Relaxed structures: Cmcm ZrSi(010) on Pm-3m Ti3AlN(100)

5 cells of ZrSi(010) on 4 of Ti3AlN(100), with [201] along [010]; the film is strained by −2.0% and −2.3% in the plane and +0.9% along its normal. The learned potential PET-MAD placed the film on the substrate, for up to three pairs of terminations. DFT then relaxed up to 6 Å on each side of the interface, with the rest of the substrate held and the rest of the film rigid, and the same atoms of each slab alone.

The interface (12 Al, 12 N, 30 Si, 36 Ti and 30 Zr atoms), relaxed in r2SCAN+rVV10:
120
Lattice="8.2193 0 0 0 8.2193 0 0 0 40.32" pbc="T T F"
Ti 2.052 2.057 7.226
Ti 6.162 2.057 7.226
Ti 2.052 6.167 7.226
Ti 6.162 6.167 7.226
Al 0.002 0.002 7.291
Al 4.111 0.002 7.291
Al 0.002 4.112 7.291
Al 4.111 4.112 7.291
Ti 2.056 0 9.247
Ti 6.165 0 9.247
N 2.056 2.055 9.233
Ti 4.109 2.054 9.244
N 6.166 2.055 9.233
Ti 8.218 2.054 9.244
Ti 2.056 4.11 9.247
Ti 6.165 4.11 9.247
N 2.056 6.164 9.233
Ti 4.109 6.164 9.244
N 6.166 6.164 9.233
Ti 8.218 6.164 9.244
Al 0.002 0.001 11.304
Al 4.112 0.001 11.304
Ti 2.057 2.056 11.284
Ti 6.166 2.056 11.284
Al 0.002 4.111 11.304
Al 4.112 4.111 11.304
Ti 2.057 6.166 11.284
Ti 6.166 6.166 11.284
N 6.167 2.057 13.326
N 2.058 6.166 13.325
Ti 2.244 0.005 13.358
Ti 0.007 1.871 13.358
N 2.058 2.056 13.367
Ti 4.109 2.241 13.358
Ti 1.872 4.108 13.357
Ti 6.359 4.121 13.367
Ti 4.123 5.973 13.367
N 6.167 6.166 13.391
Ti 8.212 6.359 13.368
Ti 5.975 8.211 13.366
Al 8.215 0.015 15.39
Ti 6.167 2.056 15.38
Al 0.016 4.116 15.39
Al 4.121 4.099 15.389
Ti 2.059 6.166 15.377
Al 4.101 8.216 15.39
Ti 2.059 2.056 15.461
Ti 6.168 6.166 15.535
N 6.169 2.058 17.314
N 2.059 6.168 17.307
N 2.059 2.058 17.497
Ti 8.193 1.563 17.694
Ti 4.145 2.552 17.695
Ti 1.568 4.143 17.693
Ti 6.704 4.124 17.672
Ti 4.124 5.632 17.673
N 6.169 6.167 17.704
Ti 8.213 6.702 17.673
Ti 2.551 8.191 17.693
Ti 5.633 8.21 17.672
Si 2.059 2.058 19.422
Si 7.029 0.436 19.733
Si 5.309 3.679 19.734
Si 0.435 5.299 19.734
Si 3.684 7.036 19.734
Zr 6.169 6.167 20.222
Zr 2.889 4.5 20.444
Zr 1.23 7.834 20.444
Zr 4.502 1.231 20.454
Zr 7.836 2.885 20.455
Zr 7.002 0.415 22.515
Zr 2.059 2.058 22.511
Zr 5.336 3.701 22.515
Zr 0.416 5.34 22.516
Zr 3.703 6.995 22.516
Si 6.169 6.168 23.131
Si 4.53 1.239 23.198
Si 7.808 2.877 23.198
Si 2.877 4.527 23.197
Si 1.242 7.809 23.197
Si 0.415 1.236 24.744
Si 3.703 2.88 24.744
Si 6.991 4.524 24.744
Si 2.059 6.167 24.744
Si 5.347 7.811 24.744
Zr 2.882 0.414 25.444
Zr 6.169 2.058 25.444
Zr 1.238 3.702 25.444
Zr 4.526 5.346 25.444
Zr 7.813 6.99 25.444
Zr 0.415 1.236 27.511
Zr 3.702 2.88 27.511
Zr 6.99 4.524 27.511
Zr 2.058 6.168 27.511
Zr 5.346 7.812 27.511
Si 2.881 0.414 28.211
Si 6.168 2.058 28.211
Si 1.237 3.701 28.211
Si 4.525 5.345 28.211
Si 7.812 6.989 28.211
Si 6.991 0.414 29.766
Si 2.059 2.058 29.766
Si 5.347 3.702 29.766
Si 0.416 5.346 29.766
Si 3.703 6.99 29.766
Zr 4.527 1.234 30.404
Zr 7.814 2.878 30.404
Zr 2.883 4.522 30.404
Zr 6.171 6.166 30.404
Zr 1.239 7.81 30.404
Zr 6.99 0.409 32.566
Zr 2.059 2.053 32.566
Zr 5.347 3.697 32.566
Zr 0.415 5.341 32.566
Zr 3.703 6.985 32.566
Si 4.524 1.232 33.127
Si 7.811 2.875 33.127
Si 2.88 4.519 33.127
Si 6.168 6.163 33.127
Si 1.236 7.807 33.127

The strained slab of Cmcm ZrSi(010) alone (30 Si and 30 Zr atoms), relaxed in r2SCAN+rVV10:
60
Lattice="8.2193 0 0 0 8.2193 0 0 0 26.88" pbc="T T F"
Si 6.993 0.414 6.767
Si 2.061 2.058 6.767
Si 5.349 3.702 6.767
Si 0.417 5.346 6.767
Si 3.705 6.989 6.767
Zr 4.527 1.236 7.321
Zr 7.815 2.88 7.321
Zr 2.884 4.524 7.321
Zr 6.171 6.168 7.321
Zr 1.24 7.812 7.321
Zr 6.994 0.415 9.504
Zr 2.062 2.059 9.504
Zr 5.35 3.703 9.504
Zr 0.418 5.347 9.504
Zr 3.706 6.991 9.504
Si 4.528 1.237 10.131
Si 7.816 2.881 10.131
Si 2.884 4.525 10.131
Si 6.172 6.169 10.131
Si 1.24 7.813 10.131
Si 0.418 1.238 11.707
Si 3.706 2.881 11.707
Si 6.993 4.525 11.707
Si 2.062 6.169 11.707
Si 5.349 7.813 11.707
Zr 2.884 0.416 12.407
Zr 6.172 2.06 12.407
Zr 1.24 3.704 12.407
Zr 4.528 5.348 12.407
Zr 7.816 6.991 12.407
Zr 0.417 1.238 14.474
Zr 3.705 2.882 14.474
Zr 6.993 4.526 14.474
Zr 2.061 6.17 14.474
Zr 5.349 7.813 14.474
Si 2.883 0.415 15.173
Si 6.171 2.059 15.173
Si 1.24 3.703 15.173
Si 4.527 5.347 15.173
Si 7.815 6.991 15.173
Si 6.994 0.416 16.729
Si 2.062 2.06 16.729
Si 5.35 3.704 16.729
Si 0.418 5.347 16.729
Si 3.706 6.991 16.729
Zr 4.529 1.236 17.367
Zr 7.817 2.88 17.367
Zr 2.885 4.524 17.367
Zr 6.173 6.168 17.367
Zr 1.242 7.812 17.367
Zr 6.993 0.411 19.529
Zr 2.062 2.055 19.529
Zr 5.349 3.699 19.529
Zr 0.418 5.343 19.529
Zr 3.705 6.987 19.529
Si 4.527 1.233 20.089
Si 7.814 2.877 20.089
Si 2.883 4.521 20.089
Si 6.17 6.165 20.089
Si 1.239 7.809 20.089

The interface (12 Al, 12 N, 30 Si, 36 Ti and 30 Zr atoms), relaxed in r2SCAN+rVV10:
120
Lattice="8.2193 0 0 0 8.2193 0 0 0 40.32" pbc="T T F"
N 2.054 2.054 7.259
N 6.164 2.054 7.259
N 2.054 6.164 7.259
N 6.164 6.164 7.259
Ti 2.051 0 7.595
Ti 6.161 0 7.595
Ti 4.106 2.057 7.592
Ti 8.216 2.057 7.592
Ti 2.051 4.109 7.595
Ti 6.161 4.109 7.595
Ti 4.106 6.167 7.592
Ti 8.216 6.167 7.592
Al 4.108 0.002 9.451
Al 8.218 0.002 9.451
Ti 2.052 2.058 9.459
Ti 6.162 2.058 9.459
Al 4.108 4.112 9.451
Al 8.218 4.112 9.451
Ti 2.052 6.167 9.459
Ti 6.162 6.167 9.459
Ti 2.054 0.001 11.508
Ti 6.163 0.001 11.508
N 2.051 2.055 11.51
Ti 4.105 2.052 11.508
N 6.161 2.055 11.51
Ti 8.214 2.052 11.508
Ti 2.054 4.111 11.508
Ti 6.163 4.111 11.508
N 2.051 6.165 11.51
Ti 4.105 6.162 11.508
N 6.161 6.165 11.51
Ti 8.214 6.162 11.508
Al 4.115 4.106 13.539
Al 0.01 8.212 13.537
Al 4.101 0.001 13.557
Ti 2.03 2.05 13.572
Ti 6.196 2.069 13.572
Al 8.207 4.107 13.57
Ti 6.17 6.137 13.571
Ti 2.054 6.163 13.569
Ti 6.384 8.202 15.546
Ti 2.281 4.112 15.568
Ti 4.081 6.378 15.645
Ti 1.863 8.216 15.641
Ti 4.078 1.837 15.656
N 6.125 2.029 15.66
N 2.027 2.073 15.66
Ti 8.187 2.266 15.706
Ti 5.942 4.106 15.664
Ti 8.191 5.945 15.685
N 2.019 6.151 15.661
N 6.139 6.163 15.667
Al 0.216 0.007 17.684
Ti 6.069 1.597 17.729
Ti 2.001 2.523 17.732
Ti 2.069 5.756 17.742
Ti 6.007 6.615 17.736
Al 3.652 0.027 17.838
Al 4.325 4.106 17.816
Al 7.663 4.089 17.809
Si 4.028 6.199 19.573
Si 5.624 2.898 19.838
Si 0.812 4.592 19.763
Si 7.228 7.833 19.756
Si 2.413 1.317 19.883
Zr 8.124 2.105 20.34
Zr 1.572 7.08 20.446
Zr 4.837 0.421 20.505
Zr 3.205 3.776 20.509
Zr 6.472 5.346 20.472
Zr 0.749 4.564 22.545
Zr 4.028 6.205 22.516
Zr 7.306 7.843 22.542
Zr 2.382 1.272 22.585
Zr 5.674 2.915 22.573
Si 4.849 0.445 23.243
Si 8.137 2.093 23.193
Si 3.211 3.743 23.245
Si 6.494 5.384 23.228
Si 1.561 7.022 23.218
Si 0.741 0.449 24.784
Si 4.029 2.093 24.784
Si 7.316 3.737 24.784
Si 2.385 5.381 24.784
Si 5.673 7.025 24.784
Zr 6.495 1.271 25.484
Zr 1.564 2.915 25.484
Zr 4.851 4.559 25.484
Zr 8.139 6.203 25.484
Zr 3.207 7.847 25.484
Zr 0.74 0.45 27.551
Zr 4.028 2.094 27.551
Zr 7.316 3.737 27.551
Zr 2.384 5.381 27.551
Zr 5.672 7.025 27.551
Si 6.494 1.271 28.25
Si 1.563 2.915 28.25
Si 4.85 4.559 28.25
Si 8.138 6.202 28.25
Si 3.206 7.846 28.25
Si 2.385 1.271 29.805
Si 5.673 2.915 29.805
Si 0.741 4.559 29.805
Si 4.029 6.203 29.805
Si 7.317 7.847 29.805
Zr 4.852 0.448 30.444
Zr 8.14 2.092 30.444
Zr 3.209 3.735 30.444
Zr 6.496 5.379 30.444
Zr 1.565 7.023 30.444
Zr 2.385 1.267 32.606
Zr 5.672 2.911 32.606
Zr 0.741 4.554 32.606
Zr 4.029 6.198 32.606
Zr 7.316 7.842 32.606
Si 4.849 0.445 33.166
Si 8.137 2.089 33.166
Si 3.206 3.733 33.166
Si 6.493 5.377 33.166
Si 1.562 7.02 33.166
